Relaxed structures from a DFT study of these cases:
- (1-ethyl-1,4-cyclohexadiene)(ethylbenzene)ruthenium adsorbed on a full inhibitor layer of bis(dimethylamino)dimethylsilane (bound by SiMe2(NMe2)2 → SiC6H17N2* + ½ H2; 1.9 per nm²) on bare Ru(0001)
- the reaction [C6H17N2Si]* + Ru(PhEt)(Et-chd) → [C6H17N2Si]Ru(PhEt)* + Et-chd (Ru(PhEt)(Et-chd) = (1-ethyl-1,4-cyclohexadiene)(ethylbenzene)ruthenium) at a full inhibitor layer of bis(dimethylamino)dimethylsilane (bound by SiMe2(NMe2)2 → SiC6H17N2* + ½ H2; 1.9 per nm²) on bare Ru(0001)
- the reaction Ru(PhEt)(Et-chd) → Ru(PhEt)* + Et-chd* (Ru(PhEt)(Et-chd) = (1-ethyl-1,4-cyclohexadiene)(ethylbenzene)ruthenium) at a full inhibitor layer of bis(dimethylamino)dimethylsilane (bound by SiMe2(NMe2)2 → SiC6H17N2* + ½ H2; 1.9 per nm²) on bare Ru(0001)
- (1-ethyl-1,4-cyclohexadiene)(ethylbenzene)ruthenium adsorbed on a full inhibitor layer of bis(dimethylamino)dimethylsilane (bound by SiMe2(NMe2)2 → SiC6H17N2* + ½ H2; 1.9 per nm²), less one molecule per cell, on bare Ru(0001)
- the reaction Ru(PhEt)(Et-chd) → Ru(PhEt)* + Et-chd* (Ru(PhEt)(Et-chd) = (1-ethyl-1,4-cyclohexadiene)(ethylbenzene)ruthenium) at a full inhibitor layer of bis(dimethylamino)dimethylsilane (bound by SiMe2(NMe2)2 → SiC6H17N2* + ½ H2; 1.9 per nm²), less one molecule per cell, on bare Ru(0001)

They can include metastable forms and reference structures, such as a clean host or a free molecule. Learned potentials proposed many of the starting structures, and made any amorphous part.

A slab (C34H73N6Ru101Si3), relaxed in r2SCAN+rVV10 with the first 50 atoms held:
217
Lattice="13.485 0 0 -6.7425 11.6784 0 0 0 30" pbc="T T F"
Ru 0 1.557 6
Ru 2.697 1.557 6
Ru 5.394 1.557 6
Ru 8.091 1.557 6
Ru 10.788 1.557 6
Ru -1.349 3.893 6
Ru 1.348 3.893 6
Ru 4.045 3.893 6
Ru 6.742 3.893 6
Ru 9.439 3.893 6
Ru -2.697 6.229 6
Ru 0 6.229 6
Ru 2.697 6.229 6
Ru 5.394 6.229 6
Ru 8.091 6.229 6
Ru -4.046 8.564 6
Ru -1.349 8.564 6
Ru 1.348 8.564 6
Ru 4.045 8.564 6
Ru 6.742 8.564 6
Ru -5.394 10.9 6
Ru -2.697 10.9 6
Ru 0 10.9 6
Ru 2.697 10.9 6
Ru 5.394 10.9 6
Ru 1.348 0.779 8.126
Ru 4.045 0.779 8.126
Ru 6.742 0.779 8.126
Ru 9.439 0.779 8.126
Ru 12.136 0.779 8.126
Ru 0 3.114 8.126
Ru 2.697 3.114 8.126
Ru 5.394 3.114 8.126
Ru 8.091 3.114 8.126
Ru 10.788 3.114 8.126
Ru -1.349 5.45 8.126
Ru 1.348 5.45 8.126
Ru 4.045 5.45 8.126
Ru 6.742 5.45 8.126
Ru 9.439 5.45 8.126
Ru -2.697 7.786 8.126
Ru 0 7.786 8.126
Ru 2.697 7.786 8.126
Ru 5.394 7.786 8.126
Ru 8.091 7.786 8.126
Ru -4.046 10.121 8.126
Ru -1.349 10.121 8.126
Ru 1.348 10.121 8.126
Ru 4.045 10.121 8.126
Ru 6.742 10.121 8.126
Ru 2.694 1.556 10.244
Ru 5.395 1.563 10.25
Ru 8.088 1.553 10.239
Ru 2.705 6.22 10.25
Ru 8.089 6.227 10.25
Ru -1.35 8.583 10.215
Ru 6.745 8.568 10.247
Ru -5.399 10.908 10.239
Ru 2.697 10.901 10.244
Ru 5.391 10.902 10.245
Ru -0.011 1.557 10.267
Ru 10.8 1.56 10.254
Ru -1.345 3.88 10.255
Ru 1.346 3.889 10.254
Ru 4.057 3.893 10.265
Ru 6.728 3.907 10.273
Ru 9.444 3.891 10.26
Ru -2.701 6.226 10.252
Ru 0.002 6.23 10.255
Ru 5.399 6.219 10.254
Ru -4.045 8.565 10.251
Ru 1.347 8.559 10.257
Ru 4.04 8.565 10.255
Ru -2.68 10.902 10.256
Ru -0.017 10.896 10.253
Ru 6.74 0.721 12.283
Ru 1.389 0.767 12.276
Ru 4.045 0.768 12.29
Ru 9.398 0.761 12.268
Ru 2.695 3.083 12.273
Ru 8.098 3.109 12.267
Ru -1.353 5.441 12.275
Ru 1.351 5.472 12.275
Ru 9.447 5.471 12.283
Ru -2.703 7.782 12.324
Ru 0.004 7.783 12.324
Ru 2.683 7.796 12.294
Ru 5.381 7.827 12.275
Ru 8.119 7.822 12.273
Ru -4.088 10.146 12.292
Ru 1.38 10.134 12.299
Ru 4.019 10.082 12.284
Ru 6.756 10.102 12.281
Ru 12.122 0.729 12.375
Ru 0.025 3.117 12.384
Ru 5.403 3.1 12.377
Ru 10.751 3.125 12.365
Ru 4.021 5.458 12.36
Ru 6.78 5.515 12.387
Ru -1.346 10.107 12.427
C -1.398 8.643 14.029
H -2.287 7.858 14.119
H -0.454 7.956 14.145
H 7.77 3.243 14.405
C 10.551 3.135 14.523
C 3.863 5.48 14.52
H 5.432 7.558 14.494
H 7.135 1.6 14.612
N 5.682 3.127 14.639
H 9.876 0.469 14.738
N 12.013 0.57 14.655
N -0.003 3.166 14.669
H -1.054 5.016 14.717
N 6.764 5.88 14.684
H 7.16 7.956 14.694
H 3.965 10.587 14.73
H -2.989 11.003 14.696
H 0.577 0.063 14.807
H 3.016 4.871 14.843
H 0.71 5.153 14.774
H 4.783 1.244 14.858
H 1.493 1.678 14.927
C 7.026 2.636 14.944
H 9.651 2.618 14.866
H 2.048 3.335 14.881
H 10.496 4.161 14.902
H 8.784 6.407 14.927
H 3.658 6.494 14.884
H 1.298 9.849 14.87
H -4.56 10.224 14.875
H 6.21 10.382 14.852
C 6.364 7.268 15.005
C -0.145 4.561 15.127
C 4.013 11.616 15.117
Si 12.007 2.284 15.185
H 3.714 2.603 15.192
Si 5.413 4.816 15.2
C 6.359 11.416 15.196
C 4.725 2.232 15.32
C 1.255 2.686 15.255
H 8.459 4.706 15.251
C 8.064 5.706 15.37
C -3.693 10.619 15.438
H -0.203 11.602 15.401
H 1.28 8.343 15.811
Si -1.548 8.931 15.909
C 1.19 9.428 15.887
H 7.263 2.694 16.019
H -0.569 6.7 16.124
H 6.199 7.389 16.088
H -4.047 11.464 16.052
H -0.175 4.611 16.225
H 3.974 11.574 16.215
N -3.081 9.603 16.253
H 6.37 11.424 16.295
H 4.954 2.151 16.392
H 1.24 2.742 16.354
H 7.967 5.928 16.442
C -0.222 11.268 16.444
N -0.1 9.812 16.481
H 2 9.807 16.519
H -2.24 6.701 16.709
C -1.296 7.255 16.718
H 2.442 5.718 16.795
H -4.904 8.785 16.899
H -1.157 11.573 16.914
H 7.36 0.049 16.979
C 12.067 2.238 17.076
C 5.541 4.721 17.077
H 3.345 8.034 17.245
H 5.282 9.206 17.222
C -3.952 9.149 17.314
H 6.389 4.125 17.426
H -0.546 1.731 17.498
H 11.177 1.734 17.463
H -1.438 3.253 17.48
H 4.633 4.298 17.513
H 5.643 5.722 17.5
H 1.294 6.657 17.719
C 2.289 6.184 17.78
H -0.897 7.109 17.78
H -3.484 8.349 17.888
C 3.307 7.254 17.999
H -4.184 9.965 18.015
C 5.134 9.533 18.253
H 4.172 10.051 18.296
Ru -0.536 8.859 18.357
H 5.916 10.259 18.485
H 1.564 4.333 18.748
C 2.285 5.141 18.846
C 4.144 7.297 19.036
H 6.17 7.898 19.196
C 5.176 8.37 19.23
H 0.114 11.524 19.35
H 1.992 9.902 19.661
C -0.107 10.513 19.67
C 0.969 9.584 19.831
C 3.113 5.162 19.887
C -1.457 10.144 19.917
H -2.253 10.876 19.851
H -0.266 5.765 20.048
C 4.139 6.23 20.096
H 5.14 5.774 20.156
H -1.975 6.157 20.216
C 0.691 8.256 20.185
C -1.727 8.789 20.213
H 1.489 7.528 20.282
C -0.667 7.839 20.313
H -2.749 8.45 20.348
H 5.088 8.751 20.257
H 3.063 4.375 20.633
C -0.976 6.395 20.594
H 4 6.696 21.084
C -0.894 6.074 22.086
H -1.12 5.023 22.277
H 0.108 6.28 22.469
H -1.599 6.684 22.654

A slab (C26H61N6Ru101Si3), relaxed in r2SCAN+rVV10 with the first 50 atoms held:
197
Lattice="13.485 0 0 -6.7425 11.6784 0 0 0 30" pbc="T T F"
Ru 0 1.557 6
Ru 2.697 1.557 6
Ru 5.394 1.557 6
Ru 8.091 1.557 6
Ru 10.788 1.557 6
Ru -1.349 3.893 6
Ru 1.348 3.893 6
Ru 4.045 3.893 6
Ru 6.742 3.893 6
Ru 9.439 3.893 6
Ru -2.697 6.229 6
Ru 0 6.229 6
Ru 2.697 6.229 6
Ru 5.394 6.229 6
Ru 8.091 6.229 6
Ru -4.046 8.564 6
Ru -1.349 8.564 6
Ru 1.348 8.564 6
Ru 4.045 8.564 6
Ru 6.742 8.564 6
Ru -5.394 10.9 6
Ru -2.697 10.9 6
Ru 0 10.9 6
Ru 2.697 10.9 6
Ru 5.394 10.9 6
Ru 1.348 0.779 8.126
Ru 4.045 0.779 8.126
Ru 6.742 0.779 8.126
Ru 9.439 0.779 8.126
Ru 12.136 0.779 8.126
Ru 0 3.114 8.126
Ru 2.697 3.114 8.126
Ru 5.394 3.114 8.126
Ru 8.091 3.114 8.126
Ru 10.788 3.114 8.126
Ru -1.349 5.45 8.126
Ru 1.348 5.45 8.126
Ru 4.045 5.45 8.126
Ru 6.742 5.45 8.126
Ru 9.439 5.45 8.126
Ru -2.697 7.786 8.126
Ru 0 7.786 8.126
Ru 2.697 7.786 8.126
Ru 5.394 7.786 8.126
Ru 8.091 7.786 8.126
Ru -4.046 10.121 8.126
Ru -1.349 10.121 8.126
Ru 1.348 10.121 8.126
Ru 4.045 10.121 8.126
Ru 6.742 10.121 8.126
Ru 2.694 1.556 10.245
Ru 8.087 1.554 10.24
Ru 2.705 6.22 10.249
Ru -1.35 8.583 10.216
Ru 6.746 8.568 10.247
Ru -5.399 10.907 10.24
Ru 2.698 10.902 10.242
Ru 5.392 10.902 10.244
Ru -0.011 1.557 10.267
Ru 5.396 1.564 10.251
Ru 10.8 1.56 10.254
Ru -1.346 3.88 10.256
Ru 1.345 3.888 10.254
Ru 4.058 3.892 10.264
Ru 6.728 3.907 10.277
Ru 9.444 3.891 10.26
Ru -2.702 6.227 10.255
Ru 0.001 6.229 10.254
Ru 5.399 6.218 10.253
Ru 8.088 6.226 10.252
Ru -4.044 8.564 10.253
Ru 1.347 8.559 10.254
Ru 4.04 8.566 10.253
Ru -2.68 10.902 10.255
Ru -0.015 10.898 10.251
Ru 6.74 0.726 12.285
Ru 1.388 0.764 12.277
Ru 4.045 0.769 12.29
Ru 9.396 0.763 12.267
Ru 2.695 3.081 12.273
Ru 8.098 3.11 12.271
Ru -1.356 5.441 12.277
Ru 1.347 5.472 12.274
Ru 9.444 5.471 12.286
Ru -2.702 7.785 12.331
Ru 0 7.782 12.318
Ru 2.683 7.795 12.288
Ru 5.382 7.827 12.274
Ru 8.121 7.82 12.274
Ru -4.087 10.145 12.291
Ru 1.379 10.135 12.296
Ru 4.02 10.084 12.28
Ru 6.76 10.103 12.281
Ru 12.124 0.725 12.377
Ru 0.023 3.114 12.385
Ru 5.402 3.098 12.384
Ru 10.749 3.123 12.364
Ru 4.011 5.458 12.354
Ru 6.773 5.514 12.391
Ru -1.339 10.109 12.42
C -1.372 8.67 14.035
H -2.291 7.934 14.148
H -0.461 7.938 14.133
H 7.749 3.314 14.431
C 10.536 3.114 14.519
C 3.798 5.482 14.505
H 5.357 7.554 14.455
H -2.936 10.98 14.625
H 9.869 0.452 14.725
N 12.007 0.55 14.658
H 7.156 1.663 14.678
N -0.014 3.145 14.672
N 5.663 3.143 14.665
H -1.066 4.99 14.726
N 6.706 5.896 14.701
H 7.083 7.975 14.661
H 1.528 9.59 14.747
H 3.958 10.57 14.702
H 2.959 4.867 14.837
H 0.697 5.132 14.784
H 6.203 10.361 14.834
H 0.573 0.039 14.863
H 4.897 1.208 14.904
H 1.485 1.659 14.893
H 9.635 2.59 14.851
H 2.035 3.318 14.937
H 10.471 4.138 14.905
H 3.587 6.492 14.878
C 7.024 2.702 14.986
H 8.705 6.473 14.986
C 6.29 7.289 14.981
H -4.454 10.164 15.004
H 3.714 2.489 15.149
C -0.156 4.538 15.137
C 4.003 11.594 15.101
Si 11.993 2.265 15.185
Si 5.347 4.831 15.196
C 6.342 11.384 15.209
C 4.743 2.202 15.334
C 1.237 2.651 15.263
H 8.423 4.765 15.296
H 0.268 11.503 15.268
C 7.997 5.753 15.412
C -3.571 10.656 15.453
H 1.341 8.106 15.702
C 1.388 9.193 15.772
Si -1.394 8.987 15.922
H -0.661 6.669 16.033
H -3.924 11.552 15.988
H 7.253 2.793 16.061
H 6.109 7.445 16.057
H -0.186 4.586 16.234
H 3.956 11.537 16.2
N -2.855 9.775 16.341
C 0.216 11.198 16.32
H 6.315 11.363 16.309
H 4.932 2.161 16.417
H 1.2 2.656 16.362
H 2.253 9.468 16.384
N 0.167 9.738 16.388
H 7.874 5.967 16.483
C -1.207 7.302 16.732
H -0.673 11.622 16.788
H 1.108 11.566 16.84
H -2.179 6.843 16.923
C 12.037 2.218 17.076
C 5.376 4.785 17.084
H -4.594 8.926 17.168
H 11.127 1.739 17.448
H -0.597 1.687 17.509
H -1.447 3.233 17.481
H 4.466 4.31 17.458
H 6.23 4.257 17.516
H 5.385 5.802 17.483
C -3.657 9.405 17.489
H -0.568 7.119 17.674
H -3.107 8.727 18.14
H -3.926 10.292 18.08
Ru -0.223 8.838 18.291
H 0.725 11.435 19.234
H 2.464 9.661 19.464
C 0.431 10.447 19.569
C 1.429 9.428 19.681
C -0.93 10.198 19.889
H -1.663 10.996 19.854
H -0.114 5.724 20.033
H 1.785 7.335 20.12
C 1.05 8.128 20.05
H -1.776 6.271 20.19
C -1.304 8.873 20.212
C -0.331 7.833 20.258
H -2.341 8.628 20.415
C -0.761 6.427 20.568
C -0.716 6.132 22.068
H -1.044 5.114 22.28
H 0.297 6.252 22.456
H -1.363 6.82 22.616

A slab (C28H56N4Ru101Si2), relaxed in r2SCAN+rVV10 with the first 50 atoms held:
191
Lattice="13.485 0 0 -6.7425 11.6784 0 0 0 27.5" pbc="T T F"
Ru 0 1.557 6
Ru 2.697 1.557 6
Ru 5.394 1.557 6
Ru 8.091 1.557 6
Ru 10.788 1.557 6
Ru -1.349 3.893 6
Ru 1.348 3.893 6
Ru 4.045 3.893 6
Ru 6.742 3.893 6
Ru 9.439 3.893 6
Ru -2.697 6.229 6
Ru 0 6.229 6
Ru 2.697 6.229 6
Ru 5.394 6.229 6
Ru 8.091 6.229 6
Ru -4.046 8.564 6
Ru -1.349 8.564 6
Ru 1.348 8.564 6
Ru 4.045 8.564 6
Ru 6.742 8.564 6
Ru -5.394 10.9 6
Ru -2.697 10.9 6
Ru 0 10.9 6
Ru 2.697 10.9 6
Ru 5.394 10.9 6
Ru 1.348 0.779 8.126
Ru 4.045 0.779 8.126
Ru 6.742 0.779 8.126
Ru 9.439 0.779 8.126
Ru 12.136 0.779 8.126
Ru 0 3.114 8.126
Ru 2.697 3.114 8.126
Ru 5.394 3.114 8.126
Ru 8.091 3.114 8.126
Ru 10.788 3.114 8.126
Ru -1.349 5.45 8.126
Ru 1.348 5.45 8.126
Ru 4.045 5.45 8.126
Ru 6.742 5.45 8.126
Ru 9.439 5.45 8.126
Ru -2.697 7.786 8.126
Ru 0 7.786 8.126
Ru 2.697 7.786 8.126
Ru 5.394 7.786 8.126
Ru 8.091 7.786 8.126
Ru -4.046 10.121 8.126
Ru -1.349 10.121 8.126
Ru 1.348 10.121 8.126
Ru 4.045 10.121 8.126
Ru 6.742 10.121 8.126
Ru 8.084 1.556 10.236
Ru 9.442 3.891 10.248
Ru 5.402 6.217 10.249
Ru 8.085 6.222 10.25
Ru -4.042 8.568 10.247
Ru -1.346 8.572 10.24
Ru 1.335 8.571 10.24
Ru 6.743 8.566 10.239
Ru -5.395 10.904 10.237
Ru 5.397 10.902 10.244
Ru -0.008 1.56 10.267
Ru 2.693 1.559 10.252
Ru 5.395 1.56 10.255
Ru 10.804 1.564 10.258
Ru -1.347 3.88 10.255
Ru 1.347 3.883 10.261
Ru 4.054 3.891 10.258
Ru 6.73 3.908 10.276
Ru -2.698 6.228 10.256
Ru -0.002 6.226 10.257
Ru 2.702 6.224 10.257
Ru 4.04 8.565 10.253
Ru -2.681 10.9 10.263
Ru -0.008 10.891 10.252
Ru 2.693 10.903 10.251
Ru 1.388 0.774 12.281
Ru 4.024 0.778 12.287
Ru 6.75 0.785 12.271
Ru 9.424 0.782 12.258
Ru 2.686 3.086 12.284
Ru 8.094 3.112 12.266
Ru -1.38 5.441 12.28
Ru 1.353 5.429 12.263
Ru 4.012 5.466 12.348
Ru 9.45 5.471 12.283
Ru -2.729 7.77 12.279
Ru 2.691 7.794 12.274
Ru 5.388 7.824 12.266
Ru 8.12 7.819 12.268
Ru -4.072 10.14 12.281
Ru 4.072 10.105 12.266
Ru 6.766 10.09 12.274
Ru 12.147 0.724 12.371
Ru 0.013 3.119 12.402
Ru 5.395 3.105 12.383
Ru 10.737 3.106 12.353
Ru 6.774 5.503 12.391
Ru -0.015 7.72 12.395
Ru 1.382 10.156 12.393
Ru -1.393 10.127 12.488
C 0.871 7.964 14.394
C 1.588 9.243 14.441
C 10.397 2.879 14.475
C 3.826 5.616 14.494
H 5.581 7.624 14.523
C -0.594 7.977 14.548
H 7.608 2.909 14.603
H -1.467 4.952 14.552
H -3.447 8.561 14.6
C -1.391 9.216 14.61
C -0.664 10.474 14.564
C 0.811 10.474 14.586
H 0.82 0.317 14.705
N 12.187 0.522 14.651
H 9.56 2.214 14.724
N 5.51 3.143 14.673
N -0.191 3.26 14.739
N 6.752 5.832 14.686
H 1.412 7.086 14.734
H 7.333 7.863 14.692
H 4.419 10.369 14.688
H 4.396 1.363 14.832
H 0.266 5.306 14.786
H 3.743 6.656 14.837
H 2.625 9.236 14.752
H 6.663 10.494 14.811
H 10.109 0.113 14.853
H 6.702 1.434 14.898
H 10.171 3.85 14.927
H 2.93 5.108 14.862
H 8.819 6.135 14.915
H -1.089 7.08 14.896
H 1.311 11.378 14.906
H 3.452 2.833 14.972
C 6.486 7.248 15.021
H -3.58 11.037 14.959
H -1.145 11.344 14.991
C 6.746 2.5 15.134
C -0.554 4.648 15.087
C 4.328 11.367 15.145
C 6.67 11.543 15.14
H 1.469 2.02 15.18
Si 11.92 2.209 15.195
H 1.773 3.751 15.212
H 8.301 4.481 15.233
Si 5.329 4.86 15.188
C 4.393 2.374 15.254
C -2.748 9.063 15.291
C 8.028 5.519 15.363
C 1.052 2.978 15.474
C -3.393 10.344 15.789
H 6.36 7.383 16.107
H -2.61 8.379 16.136
H 6.891 2.613 16.218
H -0.721 4.773 16.168
H 4.369 11.254 16.237
H 6.73 11.566 16.238
H 4.473 2.309 16.349
Ru 0.328 9.119 16.337
H -4.355 10.119 16.255
H 7.965 5.745 16.436
H -2.764 10.841 16.533
H 0.897 3.007 16.561
C 11.871 2.148 17.081
C 5.345 4.834 17.075
H 7.665 0.575 17.192
H 10.936 1.68 17.401
H 5.935 0.399 17.46
H -1.614 3.157 17.501
H 6.174 4.282 17.524
H 4.415 4.401 17.452
H 5.387 5.856 17.462
H -0.794 1.599 17.551
H 0.802 6.655 17.567
H 2.486 10.408 17.564
C 6.92 0.19 17.898
C 0.705 7.698 17.862
C 1.643 9.786 17.864
H -1.476 7.66 17.951
C 0.365 10.387 18.044
H 2.824 8.001 18.097
C -0.582 8.271 18.058
C 1.887 8.421 18.47
H -1.636 10.02 18.749
C -0.643 9.57 18.835
H 6.898 2.009 19.103
C 7.045 0.933 19.23
H 1.927 8.402 19.573
H 8.031 0.774 19.67
H 6.3 0.578 19.946
H -0.418 9.479 19.914

A slab (C28H56N4Ru101Si2), relaxed in r2SCAN+rVV10 with the first 50 atoms held:
191
Lattice="13.485 0 0 -6.7425 11.6784 0 0 0 27.5" pbc="T T F"
Ru 0 1.557 6
Ru 2.697 1.557 6
Ru 5.394 1.557 6
Ru 8.091 1.557 6
Ru 10.788 1.557 6
Ru -1.349 3.893 6
Ru 1.348 3.893 6
Ru 4.045 3.893 6
Ru 6.742 3.893 6
Ru 9.439 3.893 6
Ru -2.697 6.229 6
Ru 0 6.229 6
Ru 2.697 6.229 6
Ru 5.394 6.229 6
Ru 8.091 6.229 6
Ru -4.046 8.564 6
Ru -1.349 8.564 6
Ru 1.348 8.564 6
Ru 4.045 8.564 6
Ru 6.742 8.564 6
Ru -5.394 10.9 6
Ru -2.697 10.9 6
Ru 0 10.9 6
Ru 2.697 10.9 6
Ru 5.394 10.9 6
Ru 1.348 0.779 8.126
Ru 4.045 0.779 8.126
Ru 6.742 0.779 8.126
Ru 9.439 0.779 8.126
Ru 12.136 0.779 8.126
Ru 0 3.114 8.126
Ru 2.697 3.114 8.126
Ru 5.394 3.114 8.126
Ru 8.091 3.114 8.126
Ru 10.788 3.114 8.126
Ru -1.349 5.45 8.126
Ru 1.348 5.45 8.126
Ru 4.045 5.45 8.126
Ru 6.742 5.45 8.126
Ru 9.439 5.45 8.126
Ru -2.697 7.786 8.126
Ru 0 7.786 8.126
Ru 2.697 7.786 8.126
Ru 5.394 7.786 8.126
Ru 8.091 7.786 8.126
Ru -4.046 10.121 8.126
Ru -1.349 10.121 8.126
Ru 1.348 10.121 8.126
Ru 4.045 10.121 8.126
Ru 6.742 10.121 8.126
Ru 8.084 1.556 10.236
Ru 9.442 3.891 10.248
Ru 5.402 6.217 10.249
Ru 8.085 6.222 10.25
Ru -4.042 8.568 10.247
Ru -1.346 8.572 10.241
Ru 1.336 8.571 10.24
Ru 6.744 8.566 10.239
Ru -5.394 10.904 10.237
Ru 5.397 10.902 10.244
Ru -0.008 1.56 10.266
Ru 2.693 1.558 10.252
Ru 5.395 1.559 10.255
Ru 10.804 1.564 10.258
Ru -1.347 3.88 10.256
Ru 1.348 3.883 10.261
Ru 4.054 3.89 10.258
Ru 6.73 3.908 10.276
Ru -2.698 6.228 10.256
Ru -0.002 6.226 10.257
Ru 2.702 6.224 10.257
Ru 4.04 8.565 10.253
Ru -2.681 10.9 10.263
Ru -0.008 10.891 10.251
Ru 2.693 10.903 10.251
Ru 1.388 0.773 12.281
Ru 4.024 0.778 12.287
Ru 6.75 0.785 12.271
Ru 9.425 0.782 12.258
Ru 2.686 3.085 12.284
Ru 8.094 3.111 12.266
Ru -1.38 5.441 12.281
Ru 1.353 5.429 12.263
Ru 4.012 5.466 12.348
Ru 9.45 5.471 12.283
Ru -2.729 7.769 12.279
Ru 2.691 7.794 12.274
Ru 5.388 7.824 12.266
Ru 8.12 7.818 12.269
Ru -4.072 10.14 12.281
Ru 4.072 10.105 12.266
Ru 6.766 10.09 12.274
Ru 12.148 0.724 12.371
Ru 0.013 3.118 12.402
Ru 5.396 3.104 12.383
Ru 10.737 3.105 12.354
Ru 6.774 5.502 12.391
Ru -0.016 7.72 12.394
Ru 1.382 10.156 12.393
Ru -1.391 10.126 12.486
C 0.876 7.961 14.394
C 1.594 9.241 14.434
C 10.4 2.879 14.476
C 3.826 5.613 14.494
H 5.579 7.622 14.525
C -0.588 7.974 14.549
H 7.61 2.909 14.603
H -1.462 4.951 14.557
H -3.439 8.554 14.605
C -1.385 9.214 14.611
C -0.659 10.471 14.567
C 0.816 10.471 14.582
H 0.821 0.313 14.704
N 12.188 0.52 14.651
H 9.562 2.215 14.726
N 5.513 3.14 14.674
N -0.188 3.258 14.74
N 6.751 5.83 14.687
H 1.417 7.083 14.732
H 7.331 7.862 14.696
H 2.63 9.233 14.747
H 4.419 10.368 14.689
H 4.4 1.359 14.828
H 0.272 5.302 14.789
H 3.742 6.652 14.838
H 6.662 10.491 14.811
H 10.11 0.113 14.852
H 6.707 1.433 14.9
H 10.176 3.85 14.928
H 2.931 5.103 14.86
H 8.816 6.14 14.921
H -1.082 7.078 14.897
H 1.317 11.375 14.902
H 3.455 2.828 14.977
C 6.484 7.246 15.024
H -3.576 11.032 14.959
H -1.14 11.341 14.992
C 6.75 2.5 15.135
C -0.548 4.645 15.09
C 4.328 11.367 15.145
C 6.671 11.54 15.14
H 1.473 2.015 15.173
Si 11.923 2.207 15.196
H 1.776 3.746 15.214
H 8.306 4.482 15.224
Si 5.329 4.857 15.189
C 4.397 2.368 15.255
C -2.741 9.059 15.294
C 8.028 5.518 15.363
C 1.056 2.972 15.472
C -3.387 10.34 15.79
H 6.358 7.379 16.11
H -2.6 8.378 16.141
H 6.896 2.615 16.218
H -0.714 4.768 16.171
H 4.37 11.255 16.237
H 6.731 11.563 16.238
H 4.48 2.3 16.349
Ru 0.34 9.119 16.337
H -4.349 10.115 16.257
H 7.963 5.734 16.438
H -2.758 10.84 16.533
H 0.901 2.995 16.56
C 11.872 2.145 17.082
C 5.34 4.833 17.076
H 7.745 0.563 17.165
H 10.937 1.678 17.401
H 4.414 4.39 17.449
H 6.018 0.425 17.475
H -1.613 3.154 17.502
H 6.174 4.289 17.528
H 5.37 5.854 17.463
H 2.538 10.363 17.533
H -0.794 1.596 17.551
H 0.773 6.648 17.57
C 1.685 9.761 17.847
C 7.009 0.197 17.891
C 0.702 7.693 17.862
H -1.477 7.704 17.976
C 0.424 10.39 18.039
H 2.83 7.951 18.069
C -0.569 8.295 18.071
C 1.908 8.393 18.453
C -0.593 9.597 18.845
H -1.577 10.069 18.77
H 7.061 2.021 19.085
C 7.183 0.943 19.215
H 8.175 0.76 19.633
H 1.962 8.375 19.556
H -0.356 9.504 19.92
H 6.446 0.611 19.95
